Relaxed surfaces of Cs3YAs2 (Ibam)

Miller indices refer to the conventional cell with roughly a = 8.7 Å, b = 16.3 Å, c = 7.4 Å. A slab's termination, or an adsorbate's site, needn't be the most stable one. Unless it was free, the lattice is the bulk crystal's, which may come from another functional.

A (010) slab (8 As, 12 Cs and 4 Y atoms), relaxed in r2SCAN:
24
Lattice="7.4721 0 0 0 8.6846 0 0 0 30.5233" pbc="T T F"
Cs 3.736 2.6 8.184
Cs 0 6.085 8.184
As 0 2.833 9.727
As 3.736 5.851 9.727
Cs 1.868 0 11.137
Cs 5.604 0 11.137
Y 1.868 4.342 11.254
Y 5.604 4.342 11.254
As 3.736 2.754 12.706
As 0 5.931 12.706
Cs 0 2.37 14.238
Cs 3.736 6.315 14.238
Cs 3.736 1.972 16.286
Cs 0 6.712 16.286
As 0 1.588 17.817
As 3.736 7.096 17.817
Y 1.868 0 19.269
Y 5.604 0 19.269
Cs 1.868 4.342 19.386
Cs 5.604 4.342 19.386
As 3.736 1.509 20.796
As 0 7.176 20.796
Cs 0 1.742 22.339
Cs 3.736 6.942 22.339

A (110) slab (8 As, 12 Cs and 4 Y atoms), relaxed in r2SCAN:
24
Lattice="7.4721 0 0 3.736 9.1839 0 0 0 31.6851" pbc="T T F"
Cs 5.864 7.082 8.426
Cs 7.252 1.441 8.984
As 3.697 0.552 9.968
As 3.793 7.188 11.279
Cs 7.645 5.633 11.852
Y 9.321 9.141 12.001
Y 1.876 0.03 12.065
Cs 3.793 3.597 12.051
As 7.422 2.056 12.638
As 7.496 8.583 14.12
Cs 3.757 7.399 15.098
Cs 5.603 2.037 15.843
Cs 1.869 2.07 15.842
Cs 7.451 5.891 16.587
As 3.712 4.707 17.565
As 7.523 2.051 19.047
Cs 3.679 0.51 19.634
Y 5.596 4.076 19.621
Y 1.887 4.149 19.684
Cs 3.563 7.657 19.833
As 7.415 6.102 20.406
As 3.775 3.554 21.717
Cs 7.692 2.665 22.701
Cs 5.344 6.208 23.259
